Relaxed point defects in LuGaN2 (Pna21)

Each is one defect in a periodic cell, named by the atoms that it adds and removes. Nearby atoms may have rearranged, and its site needn't be the most stable one. Unless it was free, the lattice is the bulk crystal's, which may come from another functional.

One interstitial N atom (Ga16Lu16N33, charge -3), loosely relaxed in r2SCAN:
65
Lattice="0 0 10.5344 -5.9604 -6.994 5.2672 5.9604 -6.994 5.2672" pbc="T T T"
Lu -0.399 -0.878 2.649
Lu 2.283 -2.816 2.703
N -0.394 -4.258 4.548
N 2.569 -6.224 4.69
N -0.533 -1.005 4.902
Lu 3.582 -4.408 5.307
Ga 0.417 -2.693 5.315
Lu 0.391 -6.121 5.488
Lu -2.389 -4.378 5.521
N -1.454 -5.892 6.815
N 0.277 -2.895 7.238
N 0.259 -9.712 7.328
N -2.934 -7.996 7.285
N 3.537 -7.743 7.343
N 3.665 -4.484 7.521
Lu 2.421 -9.596 7.793
N 0.885 -6.211 7.771
Lu -0.567 -0.956 7.848
Lu -0.753 -7.8 7.89
Ga -3.28 -6.05 7.864
Ga -0.549 -4.538 7.939
N -2.714 -4.034 7.981
Ga 2.747 -6.146 8.065
N -3.309 -6.303 9.84
N -0.312 -11.24 9.925
N -0.315 -4.32 9.886
N 2.879 -6.183 10.012
N 2.372 -9.45 10.077
N -0.658 -7.966 10.143
N -0.6 -1.012 10.067
N -3.585 -9.592 10.195
Lu 0.687 -6.172 10.349
Lu -2.45 -4.326 10.3
Lu 0.581 -13.139 10.473
Ga 0.45 -9.564 10.581
Ga -2.584 -7.911 10.586
Ga 3.471 -7.903 10.63
Ga 0.426 -2.664 10.552
N 0.202 -9.641 12.515
N -2.801 -7.769 12.524
N 0.253 -2.812 12.476
N 3.35 -7.692 12.57
N 0.604 -6.015 12.647
N -2.444 -4.511 12.629
N 0.66 -12.957 12.683
N 3.593 -4.511 12.768
Lu -3.601 -9.705 13.111
Lu -0.702 -7.771 13.102
Ga -0.355 -11.352 13.212
Ga -3.459 -6.07 13.217
Ga -0.536 -4.44 13.156
Ga 2.498 -6.092 13.254
Lu 2.172 -9.304 13.415
N -3.32 -6.206 15.146
N -0.213 -11.23 15.168
N -3.623 -9.532 15.303
N -0.666 -8.018 15.332
N 2.336 -9.378 15.659
Lu 0.62 -13.124 15.815
Lu -2.305 -11.273 15.81
Ga 0.394 -9.551 15.944
Ga -2.599 -7.871 15.904
Ga 3.459 -7.799 15.944
N 0.553 -13.014 18.042
Ga -0.453 -11.373 18.523

One interstitial N atom (Ga16Lu16N33, charge +2, atomic moments summing to 0.7 μB), loosely relaxed in r2SCAN:
65
Lattice="0 0 10.5344 -5.9604 -6.994 5.2672 5.9604 -6.994 5.2672" pbc="T T T"
Lu -0.654 -0.91 2.678
N -0.207 -4.275 4.659
N -0.62 -1.015 4.91
Lu -2.347 -4.445 4.965
Lu 3.483 -4.331 5.16
Ga 0.475 -2.598 5.318
Lu 0.555 -6.165 5.389
N -1.834 -6.125 6.758
N -2.596 -7.279 7.126
N 3.256 -7.792 7.274
N 0.327 -2.74 7.28
N -2.263 -4.921 7.368
N 3.561 -4.444 7.436
N 0.717 -6.014 7.661
Lu -3.491 -9.472 7.771
Lu -0.621 -0.872 7.919
Lu 2.31 -9.596 7.961
Lu -0.534 -7.801 7.972
Ga 2.641 -6.096 7.994
Ga -0.271 -4.377 8.038
Ga -3.753 -6.068 8.209
N -0.365 -11.212 9.925
N 2.758 -6.248 9.939
N -0.358 -4.219 9.941
N -3.585 -9.399 9.999
N -3.356 -6.189 10.039
N -0.629 -0.994 10.146
N 2.39 -9.559 10.204
N -0.586 -7.954 10.176
Lu 0.506 -13.11 10.534
Lu 0.647 -6.106 10.482
Ga 0.436 -9.618 10.637
Ga -2.536 -7.874 10.636
Lu 3.57 -4.37 10.615
Ga 0.421 -2.576 10.625
Ga 3.42 -7.916 10.652
Lu -2.378 -4.352 10.727
N 0.385 -9.764 12.577
N 3.241 -7.806 12.599
N -2.655 -7.748 12.569
N 0.394 -2.722 12.57
N 0.615 -5.988 12.69
N 0.462 -13.009 12.796
N 3.512 -4.435 12.856
N -2.373 -4.436 12.963
Lu 2.464 -9.763 13.067
Lu -0.518 -7.845 13.099
Lu -3.558 -9.625 13.208
Ga -3.496 -6.123 13.204
Ga -0.521 -11.333 13.258
Ga 2.495 -6.127 13.274
Ga -0.32 -4.386 13.26
N -3.42 -6.297 15.109
N -0.354 -11.244 15.192
N 2.616 -6.277 15.205
N 2.39 -9.594 15.345
N -0.6 -7.993 15.332
N -3.574 -9.508 15.483
Ga -2.522 -7.884 15.626
Ga 0.441 -9.611 15.833
Lu 0.485 -13.122 15.877
Ga 3.385 -7.924 15.853
N 0.245 -9.684 17.795
N 0.521 -12.975 18.064
Ga -0.487 -11.333 18.531

One interstitial N atom (Ga16Lu16N33, charge -2, atomic moments summing to 0.8 μB), loosely relaxed in r2SCAN:
65
Lattice="0 0 10.5344 -5.9604 -6.994 5.2672 5.9604 -6.994 5.2672" pbc="T T T"
Lu -0.457 -0.913 2.648
Lu 2.302 -2.78 2.716
N -0.361 -4.251 4.547
N -0.55 -1.021 4.904
Lu 3.589 -4.404 5.291
Ga 0.428 -2.678 5.326
Lu 0.471 -6.091 5.454
Lu -2.385 -4.372 5.463
N -1.404 -5.716 6.92
N 0.262 -9.691 7.316
N -2.929 -7.935 7.277
N 3.48 -7.794 7.319
N 0.302 -2.867 7.254
N 3.65 -4.496 7.504
N 0.921 -6.198 7.724
Lu 2.394 -9.617 7.849
N -2.826 -4.211 7.833
Lu -0.743 -7.771 7.864
Ga -3.428 -6.121 7.919
Lu -0.558 -0.937 7.861
Ga 2.766 -6.162 8.049
Ga -0.312 -4.564 7.963
N -0.303 -11.234 9.922
N -3.345 -6.303 9.879
N -0.312 -4.325 9.886
N 2.869 -6.197 9.996
N 2.359 -9.453 10.117
N -0.659 -7.959 10.101
N -0.602 -1.016 10.077
N -3.576 -9.575 10.212
Lu -2.449 -4.346 10.322
Lu 0.688 -6.188 10.396
Lu 0.569 -13.137 10.493
Ga 0.42 -9.552 10.588
Ga -2.569 -7.897 10.605
Ga 3.471 -7.901 10.635
Lu 3.631 -4.284 10.55
Ga 0.437 -2.659 10.552
N 0.172 -9.629 12.53
N -2.76 -7.744 12.541
N 0.283 -2.819 12.472
N 3.351 -7.703 12.574
N -2.429 -4.501 12.636
N 0.565 -12.99 12.712
N 0.611 -6.026 12.667
N 3.589 -4.497 12.781
Lu -3.564 -9.683 13.096
Ga -0.397 -11.351 13.22
Lu -0.688 -7.758 13.178
Ga -3.458 -6.062 13.221
Ga -0.514 -4.436 13.158
Lu 2.201 -9.393 13.292
Ga 2.512 -6.096 13.257
N -0.248 -11.21 15.171
N -3.321 -6.201 15.161
N 2.589 -6.232 15.221
N -3.615 -9.524 15.295
N -0.66 -7.961 15.42
N 2.334 -9.414 15.531
Lu 0.571 -13.12 15.809
Ga 0.409 -9.546 15.925
Ga -2.623 -7.881 15.887
Ga 3.442 -7.845 15.911
N 0.559 -13 18.041
Ga -0.45 -11.359 18.518

One interstitial Lu atom (Ga16Lu17N32, charge +3), loosely relaxed in r2SCAN:
65
Lattice="0 0 10.5344 -5.9604 -6.994 5.2672 5.9604 -6.994 5.2672" pbc="T T T"
Lu -0.631 -0.901 2.683
N -3.243 -6.211 4.747
N -0.427 -4.369 4.77
Lu -2.635 -4.029 4.762
Lu 0.874 -6.223 4.889
N -0.652 -1.044 4.904
Lu 3.663 -4.308 5.287
Ga 0.379 -2.672 5.389
Lu -1.467 -6.009 6.246
N 3.301 -7.628 7.24
N -2.524 -7.685 7.294
N 0.258 -2.748 7.326
N 0.478 -6.042 7.415
N -2.424 -4.501 7.479
N 3.576 -4.459 7.504
Lu 2.29 -9.478 7.588
Lu -3.542 -9.603 7.916
Lu -0.629 -0.864 7.905
Ga 2.479 -6.054 7.957
Ga -3.554 -6.127 8.093
Ga -0.43 -4.32 8.119
Lu -0.5 -7.975 8.246
N 2.192 -9.228 9.825
N -0.218 -11.221 9.921
N 2.614 -6.171 9.9
N -3.344 -6.254 9.989
N -0.362 -4.308 10.021
N -0.545 -1.046 10.141
N -3.627 -9.533 10.161
N -0.644 -7.93 10.449
Lu 3.59 -4.354 10.514
Lu 0.577 -13.148 10.566
Ga 3.362 -7.832 10.552
Ga 0.468 -9.59 10.673
Ga -2.635 -7.899 10.702
Lu 0.629 -6.103 10.738
Lu -2.424 -4.413 10.654
Ga 0.4 -2.651 10.675
N 3.238 -7.795 12.493
N 0.384 -9.806 12.59
N -2.759 -7.757 12.641
N 0.327 -2.786 12.618
N 3.602 -4.438 12.745
N 0.557 -13.071 12.806
N -2.438 -4.417 12.932
N 0.643 -6.041 12.997
Lu -0.634 -7.932 13.059
Lu -3.628 -9.668 13.153
Ga 2.683 -6.087 13.169
Ga -0.449 -11.42 13.254
Lu 2.408 -9.646 13.287
Ga -3.482 -6.119 13.292
Ga -0.435 -4.395 13.326
N 2.954 -6.21 15.088
N -0.289 -11.256 15.177
N -0.664 -7.925 15.335
N -3.66 -9.59 15.404
N 2.376 -9.495 15.544
Ga -2.634 -8.073 15.733
Lu 0.525 -13.155 15.842
Ga 0.343 -9.573 15.849
Ga 3.533 -7.862 15.874
N 0.184 -9.707 17.769
N 0.582 -13.005 18.079
Ga -0.43 -11.374 18.515

One interstitial Lu atom (Ga16Lu17N32, charge +2, atomic moments summing to 0.7 μB), loosely relaxed in r2SCAN:
65
Lattice="0 0 10.5344 -5.9604 -6.994 5.2672 5.9604 -6.994 5.2672" pbc="T T T"
Lu -0.614 -0.904 2.681
N -3.266 -6.209 4.727
N -0.415 -4.386 4.769
Lu -2.62 -4.06 4.792
Lu 0.874 -6.244 4.901
N -0.651 -1.05 4.904
Lu 3.647 -4.303 5.291
Ga 0.367 -2.687 5.399
Lu -1.462 -6.04 6.285
N 3.323 -7.62 7.234
N -2.591 -7.69 7.274
N 0.252 -2.741 7.339
N 0.497 -6.048 7.432
N -2.431 -4.493 7.488
N 3.571 -4.454 7.509
Lu 2.313 -9.473 7.601
Lu -3.511 -9.596 7.948
Lu -0.632 -0.86 7.911
Ga 2.478 -6.06 7.963
Ga -3.571 -6.122 8.076
Ga -0.424 -4.328 8.112
Lu -0.548 -8.008 8.264
N 2.195 -9.238 9.836
N -0.241 -11.207 9.923
N 2.647 -6.169 9.903
N -3.355 -6.253 9.977
N -0.356 -4.304 10.018
N -0.534 -1.038 10.143
N -3.652 -9.547 10.198
N -0.625 -7.921 10.48
Lu 3.592 -4.34 10.512
Lu 0.581 -13.128 10.566
Ga 3.365 -7.843 10.555
Lu -2.424 -4.406 10.641
Ga 0.474 -9.59 10.679
Ga -2.625 -7.907 10.668
Lu 0.643 -6.103 10.712
Ga 0.41 -2.646 10.679
N 3.238 -7.797 12.495
N 0.378 -9.803 12.594
N -2.764 -7.746 12.616
N 0.344 -2.785 12.621
N 3.603 -4.448 12.735
N 0.536 -13.061 12.807
N -2.428 -4.417 12.912
Lu -0.636 -7.918 13.044
N 0.643 -6.038 12.981
Lu -3.628 -9.655 13.136
Ga 2.677 -6.085 13.163
Ga -0.458 -11.414 13.257
Lu 2.405 -9.649 13.286
Ga -3.486 -6.11 13.285
Ga -0.425 -4.392 13.327
N 2.952 -6.214 15.082
N -0.287 -11.253 15.178
N -0.668 -7.935 15.32
N -3.661 -9.585 15.383
N 2.387 -9.483 15.54
Ga -2.654 -8.064 15.739
Lu 0.521 -13.157 15.842
Ga 0.347 -9.57 15.85
Ga 3.549 -7.858 15.873
N 0.213 -9.717 17.764
N 0.571 -13.001 18.079
Ga -0.438 -11.362 18.516

One interstitial Ga atom (Ga17Lu16N32, charge +3), loosely relaxed in r2SCAN:
65
Lattice="0 0 10.5344 -5.9604 -6.994 5.2672 5.9604 -6.994 5.2672" pbc="T T T"
Lu -0.619 -0.883 2.657
N -0.313 -4.285 4.726
N -3.135 -6.221 4.809
Lu -2.465 -4.11 4.908
N -0.63 -0.981 4.893
Lu 0.766 -6.171 4.984
Lu 3.63 -4.317 5.263
Ga 0.428 -2.596 5.37
Ga -1.566 -6.156 6.382
N 3.281 -7.686 7.241
N -2.503 -7.656 7.274
N 0.359 -6.043 7.337
N -2.368 -4.595 7.305
N 0.269 -2.723 7.309
N 3.566 -4.47 7.494
Lu 2.332 -9.541 7.739
Lu -3.514 -9.588 7.889
Ga 2.52 -6.084 7.927
Lu -0.617 -0.845 7.921
Ga -0.445 -4.328 8.028
Ga -3.553 -6.108 8.084
Lu -0.495 -7.962 8.189
N -0.246 -11.227 9.935
N 2.579 -6.202 9.861
N -0.364 -4.273 9.946
N 2.277 -9.328 9.954
N -3.308 -6.216 9.974
N -3.591 -9.478 10.136
N -0.549 -1.005 10.155
N -0.605 -7.93 10.404
Lu 0.624 -13.127 10.548
Lu 3.574 -4.381 10.516
Ga 3.377 -7.834 10.568
Ga 0.41 -2.629 10.636
Ga 0.48 -9.603 10.669
Ga -2.585 -7.87 10.691
Lu 0.602 -6.079 10.706
Lu -2.393 -4.381 10.683
N 3.251 -7.783 12.513
N 0.399 -9.806 12.595
N -2.709 -7.75 12.637
N 0.359 -2.757 12.583
N 0.569 -13.049 12.784
N 3.605 -4.456 12.756
N -2.375 -4.433 12.941
N 0.635 -6.028 12.951
Lu -3.612 -9.653 13.148
Lu -0.583 -7.923 13.081
Lu 2.454 -9.689 13.202
Ga 2.638 -6.097 13.213
Ga -0.448 -11.411 13.257
Ga -3.396 -6.104 13.316
Ga -0.388 -4.372 13.299
N 2.868 -6.221 15.132
N -0.306 -11.256 15.188
N -3.632 -9.581 15.399
N -0.641 -7.94 15.367
N 2.401 -9.529 15.464
Ga -2.574 -8.074 15.723
Lu 0.566 -13.128 15.872
Ga 0.411 -9.594 15.86
Ga 3.494 -7.882 15.859
N 0.248 -9.726 17.788
N 0.645 -13.004 18.13
Ga -0.42 -11.378 18.53

One interstitial Ga atom (Ga17Lu16N32, charge +1), loosely relaxed in r2SCAN:
65
Lattice="0 0 10.5344 -5.9604 -6.994 5.2672 5.9604 -6.994 5.2672" pbc="T T T"
Lu -0.623 -0.892 2.711
N -0.152 -4.209 4.488
Lu -2.318 -4.195 4.6
N -3.316 -6.211 4.686
N -0.609 -1.023 4.944
Lu 3.553 -4.375 5.214
Lu 0.546 -6.104 5.329
Ga 0.47 -2.622 5.341
Ga -1.921 -5.861 6.534
N 3.325 -7.698 7.256
N -2.672 -7.608 7.281
N 0.288 -2.81 7.283
N 3.584 -4.466 7.447
Lu 2.308 -9.539 7.637
N 0.67 -6.061 7.678
Lu -3.542 -9.565 7.916
Lu -0.611 -0.907 7.882
Lu -0.577 -7.886 8.021
Ga 2.623 -6.079 8.01
N -2.478 -4.561 7.95
Ga -0.379 -4.399 8.101
Ga -3.697 -6.16 8.252
N -0.312 -11.238 9.935
N 2.33 -9.405 9.937
N 2.804 -6.199 9.945
N -0.264 -4.255 10.02
N -3.564 -9.49 10.149
N -3.433 -6.311 10.123
N -0.606 -0.99 10.091
N -0.625 -7.97 10.228
Lu 0.687 -6.155 10.468
Lu -2.382 -4.425 10.505
Lu 0.557 -13.124 10.555
Ga 0.479 -9.612 10.602
Ga 3.406 -7.906 10.617
Lu 3.582 -4.318 10.604
Ga 0.446 -2.563 10.603
Ga -2.555 -7.919 10.697
N 0.362 -9.763 12.543
N 0.376 -2.678 12.521
N -2.675 -7.767 12.641
N 3.265 -7.795 12.561
N 0.644 -6.022 12.677
N 0.496 -13.028 12.808
N -2.367 -4.453 12.842
N 3.553 -4.464 12.838
Lu -3.578 -9.671 13.148
Lu -0.547 -7.853 13.08
Ga -0.277 -4.381 13.106
Ga -0.482 -11.361 13.236
Ga -3.472 -6.129 13.222
Ga 2.534 -6.126 13.245
Lu 2.385 -9.656 13.262
N -0.334 -11.229 15.168
N 2.641 -6.26 15.175
N -0.61 -7.98 15.317
N -3.591 -9.516 15.38
N 2.375 -9.532 15.541
Ga -2.543 -7.954 15.703
Ga 0.381 -9.586 15.839
Lu 0.456 -13.115 15.905
Ga 3.443 -7.853 15.861
N 0.189 -9.722 17.781
N 0.559 -13.005 18.106
Ga -0.469 -11.372 18.549

One interstitial Ga atom (Ga17Lu16N32, charge +2, atomic moments summing to 0.8 μB), loosely relaxed in r2SCAN:
65
Lattice="0 0 10.5344 -5.9604 -6.994 5.2672 5.9604 -6.994 5.2672" pbc="T T T"
Lu -0.631 -0.878 2.693
N -0.232 -4.223 4.625
N -3.223 -6.235 4.761
Lu -2.39 -4.121 4.804
N -0.624 -0.985 4.929
Lu 0.62 -6.154 5.22
Lu 3.58 -4.35 5.234
Ga 0.451 -2.588 5.362
Ga -1.851 -6.093 6.393
N -2.616 -7.659 7.278
N 3.297 -7.684 7.253
N 0.272 -2.753 7.298
N -2.429 -4.569 7.459
N 3.579 -4.466 7.465
N 0.569 -6.042 7.56
Lu 2.308 -9.519 7.722
Lu -3.547 -9.584 7.907
Lu -0.622 -0.866 7.902
Ga 2.556 -6.07 7.98
Ga -0.431 -4.364 8.036
Lu -0.546 -7.922 8.092
Ga -3.634 -6.105 8.159
N -0.286 -11.236 9.939
N 2.693 -6.189 9.918
N 2.3 -9.349 9.959
N -3.34 -6.229 10.027
N -0.365 -4.246 9.957
N -3.579 -9.469 10.149
N -0.592 -0.984 10.122
N -0.616 -7.958 10.301
Lu 0.621 -6.102 10.547
Lu 0.586 -13.127 10.557
Ga 0.472 -9.609 10.637
Ga 3.385 -7.85 10.611
Lu 3.585 -4.355 10.572
Ga 0.401 -2.594 10.612
Ga -2.564 -7.88 10.684
Lu -2.388 -4.386 10.676
N 0.347 -2.713 12.547
N 0.385 -9.787 12.569
N 3.245 -7.784 12.552
N -2.689 -7.744 12.634
N 0.527 -13.037 12.793
N 0.617 -6.002 12.774
N 3.571 -4.464 12.813
N -2.383 -4.419 12.946
Lu -3.598 -9.664 13.126
Lu -0.552 -7.882 13.062
Ga -0.471 -11.385 13.247
Lu 2.425 -9.68 13.227
Ga 2.551 -6.109 13.238
Ga -0.338 -4.371 13.227
Ga -3.424 -6.108 13.293
N -0.312 -11.27 15.181
N 2.708 -6.241 15.164
N -0.622 -8.023 15.303
N -3.639 -9.578 15.369
N 2.395 -9.543 15.502
Ga -2.552 -8.077 15.659
Ga 0.406 -9.618 15.845
Lu 0.535 -13.126 15.901
Ga 3.453 -7.862 15.863
N 0.217 -9.728 17.783
N 0.614 -13 18.132
Ga -0.45 -11.375 18.545

N in place of one Lu atom (Ga16Lu15N33, charge +2), loosely relaxed in r2SCAN:
64
Lattice="0 0 10.5344 -5.9604 -6.994 5.2672 5.9604 -6.994 5.2672" pbc="T T T"
Lu -0.499 -0.791 2.168
N -0.569 -1.01 4.588
N -0.314 -4.275 4.689
N -3.927 -6.074 4.848
Lu 3.745 -4.48 5.206
Lu -2.41 -4.341 5.196
Lu 0.611 -6.114 5.356
Ga 0.368 -2.574 5.353
N -2.794 -7.82 7.32
N 3.291 -7.74 7.301
N 0.224 -2.685 7.314
N -2.357 -4.494 7.423
N 3.614 -4.523 7.41
N 0.61 -6.031 7.589
Lu -0.64 -7.9 7.825
Ga -3.32 -6.084 7.902
Lu 2.413 -9.579 7.956
Ga 2.576 -6.105 8.016
Ga -0.455 -4.382 7.993
Lu -3.624 -9.681 8.102
Lu -0.536 -0.815 8.184
N -3.356 -6.27 9.84
N -0.395 -4.339 9.943
N 2.708 -6.175 9.965
N 0.123 -11.612 10.119
N -0.647 -8.095 10.075
N 2.426 -9.444 10.198
N -3.556 -9.597 10.336
N -0.682 -1.114 10.339
Lu 0.59 -6.191 10.488
Ga -2.565 -7.898 10.642
Ga 3.561 -7.818 10.594
Lu -2.45 -4.401 10.614
Lu 3.575 -4.315 10.608
Ga 0.409 -2.71 10.609
Ga 0.555 -9.483 10.695
N 0.967 -12.476 10.761
N 0.786 -12.68 12.11
N 0.335 -9.627 12.584
N -2.708 -7.673 12.627
N 3.424 -7.717 12.561
N 0.331 -2.811 12.565
N 0.616 -6.037 12.757
N -2.424 -4.511 12.938
Lu -3.598 -9.662 13.006
N 3.665 -4.452 12.955
Ga -0.494 -11.244 13.161
Lu 2.464 -9.595 13.155
Ga -3.583 -6.062 13.233
Lu -0.634 -7.792 13.283
Ga 2.556 -6.135 13.258
Ga -0.423 -4.419 13.276
N -0.321 -11.3 15.086
N 2.668 -6.259 15.203
N -3.642 -9.54 15.298
N 2.326 -9.542 15.406
N -0.728 -7.921 15.539
Lu 0.526 -13.21 15.757
Ga 0.426 -9.653 15.872
Ga 3.365 -7.931 15.893
Ga -2.728 -7.997 15.958
N 0.326 -9.788 17.845
N 0.574 -13.027 17.909
Ga -0.338 -11.472 18.462

N in place of one Lu atom (Ga16Lu15N33, charge -2, atomic moments summing to 1.4 μB), loosely relaxed in r2SCAN:
64
Lattice="0 0 10.5344 -5.9604 -6.994 5.2672 5.9604 -6.994 5.2672" pbc="T T T"
Lu -0.526 -0.792 2.237
N -0.338 -4.271 4.703
N -0.608 -1.054 4.667
Lu 0.606 -6.127 5.285
Lu 3.668 -4.466 5.292
Lu -2.448 -4.377 5.292
N -4.201 -5.824 5.361
Ga 0.374 -2.568 5.361
N 0.333 -9.656 7.297
N -2.711 -7.773 7.282
N 3.229 -7.757 7.287
N 0.234 -2.638 7.334
N 0.6 -5.969 7.513
N -2.369 -4.482 7.514
N 3.597 -4.513 7.528
Lu -0.614 -7.814 7.921
Lu 2.387 -9.606 7.989
Ga -3.475 -6.09 7.959
Ga 2.542 -6.113 8.005
Ga -0.45 -4.347 7.995
Lu -3.548 -9.651 8.05
Lu -0.522 -0.721 8.169
N -0.373 -11.113 9.841
N -3.23 -6.254 9.949
N 2.67 -6.267 9.943
N -0.316 -4.307 9.938
N 2.415 -9.495 10.231
N -0.582 -7.953 10.155
N -3.57 -9.567 10.286
N -0.686 -1.127 10.323
Lu -2.404 -4.351 10.542
Ga 0.436 -9.63 10.618
Ga -2.51 -7.893 10.634
Ga 3.537 -7.882 10.607
Lu 0.601 -6.152 10.579
Lu 3.512 -4.357 10.557
Ga 0.448 -2.666 10.628
N 0.318 -9.719 12.573
N -2.662 -7.745 12.578
N 3.419 -7.719 12.568
N 0.404 -2.812 12.584
N 0.595 -6.036 12.812
N -2.393 -4.477 12.815
N 3.56 -4.471 12.783
Lu -3.59 -9.658 13.055
Lu 2.426 -9.597 13.112
Ga -3.52 -6.091 13.083
N 0.579 -12.98 13.224
Lu -0.599 -7.861 13.206
Ga 2.562 -6.115 13.237
Ga -0.432 -11.365 13.29
Ga -0.437 -4.388 13.288
N -3.364 -6.421 15.071
N -0.415 -11.169 15.25
N 2.664 -6.299 15.164
N -3.615 -9.536 15.309
N 2.319 -9.539 15.346
N -0.636 -7.942 15.439
Lu 0.537 -13.161 15.575
Ga 0.424 -9.593 15.9
Ga -2.554 -8.033 15.903
Ga 3.364 -7.955 15.877
N 0.593 -12.937 17.874
Ga -0.402 -11.354 18.511

N in place of one Lu atom (Ga16Lu15N33, charge -4), loosely relaxed in r2SCAN:
64
Lattice="0 0 10.5344 -5.9604 -6.994 5.2672 5.9604 -6.994 5.2672" pbc="T T T"
Lu -0.489 -0.795 2.173
N -0.625 -1.043 4.634
N -0.353 -4.219 4.692
Lu 0.565 -6.109 5.212
Lu -2.455 -4.424 5.308
Ga 0.378 -2.545 5.334
Lu 3.647 -4.56 5.454
N -2.665 -7.824 7.309
N 3.23 -7.75 7.282
N 0.202 -2.63 7.315
N 0.587 -5.968 7.423
N -2.372 -4.51 7.54
N 3.468 -4.482 7.702
Lu -0.557 -7.86 7.792
Lu -3.475 -9.706 8.047
Lu 2.426 -9.632 7.984
Ga -3.383 -6.154 8.025
Ga 2.48 -6.139 8.023
Ga -0.435 -4.365 7.965
Lu -0.516 -0.733 8.202
N -0.365 -11.013 9.856
N -0.255 -4.355 9.905
N -0.588 -7.929 10.029
N 2.611 -6.308 9.962
N -3.174 -6.241 9.984
N 2.414 -9.495 10.208
N -3.568 -9.563 10.283
N -0.72 -1.257 10.319
Lu 3.558 -4.354 10.353
Lu -2.357 -4.335 10.51
Ga 0.468 -9.485 10.599
Ga -2.486 -7.902 10.623
Ga 3.538 -7.892 10.604
Lu 0.576 -6.188 10.638
Ga 0.498 -2.716 10.621
N -0.267 -12.073 10.933
N 0.344 -9.623 12.54
N -2.621 -7.752 12.543
N 3.431 -7.732 12.572
N 0.47 -2.828 12.578
N 3.61 -4.521 12.667
N -2.35 -4.44 12.731
Ga -0.318 -11.488 12.913
N 0.575 -6.061 12.879
Lu -3.625 -9.6 13.053
Lu 2.428 -9.604 13.111
Ga -3.435 -6.103 13.249
Ga 2.583 -6.111 13.216
N 0.695 -13.104 13.283
Lu -0.637 -7.881 13.343
Ga -0.445 -4.368 13.288
N -0.349 -11.22 15.113
N -3.023 -6.264 15.086
N 2.632 -6.313 15.15
N -3.598 -9.484 15.29
N 2.328 -9.549 15.327
Lu 0.573 -13.167 15.564
N -0.577 -8.012 15.56
Ga 0.439 -9.681 15.883
Ga 3.345 -7.961 15.874
Ga -2.613 -7.893 15.887
N 0.378 -9.761 17.839
N 0.648 -12.991 17.928
Ga -0.392 -11.43 18.493

N in place of one Lu atom (Ga16Lu15N33, charge +1, atomic moments summing to 0.8 μB), loosely relaxed in r2SCAN:
64
Lattice="0 0 10.5344 -5.9604 -6.994 5.2672 5.9604 -6.994 5.2672" pbc="T T T"
Lu -0.497 -0.796 2.147
N -0.559 -1.007 4.587
N -0.33 -4.277 4.687
N -3.825 -6.071 4.831
Lu 3.751 -4.494 5.225
Lu 0.611 -6.11 5.342
Lu -2.425 -4.333 5.253
Ga 0.377 -2.58 5.344
N -2.794 -7.799 7.312
N 3.283 -7.744 7.3
N 0.237 -2.685 7.308
N 3.623 -4.53 7.423
N -2.366 -4.467 7.474
N 0.607 -6.026 7.573
Lu -0.648 -7.889 7.817
Ga -3.38 -6.07 7.897
Lu 2.414 -9.583 7.965
Ga 2.572 -6.105 8.014
Ga -0.45 -4.378 7.997
Lu -3.611 -9.662 8.092
Lu -0.527 -0.818 8.19
N -3.369 -6.269 9.845
N -0.378 -4.357 9.946
N 2.704 -6.175 9.965
N 0.107 -11.551 10.103
N -0.649 -8.098 10.068
N 2.436 -9.438 10.205
N -3.545 -9.597 10.331
N -0.689 -1.143 10.339
Lu 0.59 -6.215 10.502
Ga -2.561 -7.886 10.64
Ga 3.562 -7.818 10.59
Lu -2.451 -4.393 10.581
Lu 3.581 -4.31 10.604
Ga 0.426 -2.727 10.612
Ga 0.532 -9.559 10.667
N 0.975 -12.486 10.752
N 0.761 -12.74 12.16
N 0.324 -9.632 12.581
N -2.706 -7.672 12.622
N 3.437 -7.702 12.558
N 0.355 -2.822 12.567
N 0.613 -6.047 12.768
N -2.423 -4.505 12.886
N 3.662 -4.443 12.944
Lu -3.584 -9.666 13.004
Ga -0.443 -11.293 13.145
Lu 2.447 -9.57 13.142
Lu -0.637 -7.808 13.282
Ga -3.575 -6.064 13.278
Ga 2.563 -6.121 13.253
Ga -0.438 -4.418 13.272
N -0.319 -11.298 15.087
N 2.67 -6.262 15.197
N -3.633 -9.537 15.291
N 2.304 -9.535 15.392
N -0.742 -7.912 15.537
Lu 0.523 -13.204 15.777
Ga 0.402 -9.642 15.875
Ga -2.78 -7.925 15.934
Ga 3.354 -7.939 15.893
N 0.32 -9.786 17.847
N 0.575 -13.031 17.927
Ga -0.33 -11.473 18.52
